Relaxed surfaces of GdSc4Fe5 (P4/m)

Miller indices refer to the conventional cell with roughly a = 7.2 Å, c = 3.2 Å. A slab's termination, or an adsorbate's site, needn't be the most stable one. Unless it was free, the lattice is the bulk crystal's, which may come from another functional.

A (211) slab (25 Fe, 5 Gd and 20 Sc atoms, net moment 7.2 μB), relaxed in r2SCAN:
50
Lattice="8.0192 0 0 -2.8694 9.5178 0 0 0 25.3157" pbc="T T F"
Sc 7.462 1.155 7.58
Sc -0.698 6.56 7.631
Gd 5.07 4.127 7.79
Sc 2.046 8.245 7.9
Sc 2.35 2.38 8.057
Fe 1.783 5.323 8.179
Fe 4.923 8.124 8.216
Fe -0.953 9.239 8.193
Fe -0.119 3.963 8.425
Fe 4.924 1.423 8.638
Fe 0.736 6.638 9.938
Fe 3.687 9.292 9.896
Fe 0.929 1.046 9.978
Fe -1.265 5.189 10.115
Gd 3.682 6.181 10.127
Sc 3.578 0.137 10.39
Sc 6.64 2.477 10.364
Fe 3.951 2.875 10.357
Sc -1.725 7.863 10.39
Sc 1.339 3.977 10.638
Fe 5.008 1.517 12.235
Sc 5.031 4.325 12.546
Sc 7.732 0.411 12.57
Fe -0.715 8.69 12.637
Fe -0.294 3.181 12.658
Sc -0.302 5.951 12.745
Fe 5.276 7.19 12.679
Gd 2.28 7.94 12.658
Sc 2.399 2.038 12.769
Fe 2.422 4.846 13.08
Sc 6.092 2.386 14.677
Sc 3.852 6.225 14.925
Sc -1.733 8.017 14.926
Fe 3.479 3.487 14.959
Sc 0.79 3.885 14.951
Gd 3.749 0.182 15.189
Fe 0.676 1.173 15.201
Fe -1.518 5.317 15.338
Fe 0.874 6.588 15.419
Fe 3.825 9.242 15.377
Fe 2.506 4.94 16.678
Fe -0.47 2.399 16.89
Fe 5.647 1.04 17.136
Fe 5.514 6.641 17.123
Fe -0.362 7.757 17.1
Sc 5.08 3.982 17.259
Sc 2.515 7.636 17.415
Gd 2.36 2.236 17.526
Sc -0.032 5.208 17.735
Sc -2.761 9.32 17.685

A (101) slab (20 Fe, 4 Gd and 16 Sc atoms, net moment 5 μB), relaxed in r2SCAN:
40
Lattice="7.2665 0 0 0 8.0192 0 0 0 27.1579" pbc="T T F"
Fe 1.49 5.84 7.936
Sc 5.819 4.529 7.962
Sc 2.858 3.195 8.351
Gd 0.043 1.415 8.827
Fe 3.589 5.499 9.106
Fe 6.77 6.61 9.193
Sc 4.423 0.112 9.476
Fe 0.683 4.501 9.632
Fe 4.747 2.786 10.101
Sc 1.784 7.109 10.347
Fe 2.537 1.761 10.611
Sc 5.548 5.28 11.019
Fe 6.537 7.836 11.314
Sc 2.77 4.288 11.484
Fe 3.776 6.969 12.033
Gd 7.244 2.758 12.064
Fe 0.562 5.832 12.343
Sc 4.351 1.494 12.653
Sc 1.529 0.248 13.28
Fe 4.735 4.115 13.35
Fe 2.532 3.058 13.808
Sc 5.738 6.925 13.878
Sc 2.915 5.68 14.505
Fe 6.705 1.342 14.815
Fe 3.49 0.204 15.125
Gd 0.023 4.415 15.094
Sc 4.497 2.886 15.674
Fe 0.729 7.356 15.844
Sc 1.719 1.894 16.139
Fe 4.729 5.412 16.547
Sc 5.483 0.065 16.811
Fe 2.52 4.387 17.056
Fe 6.584 2.672 17.526
Sc 2.844 7.061 17.682
Fe 0.497 0.563 17.965
Fe 3.677 1.675 18.052
Gd 7.224 5.758 18.331
Sc 4.409 3.978 18.807
Fe 5.776 1.334 19.222
Sc 1.448 2.644 19.196
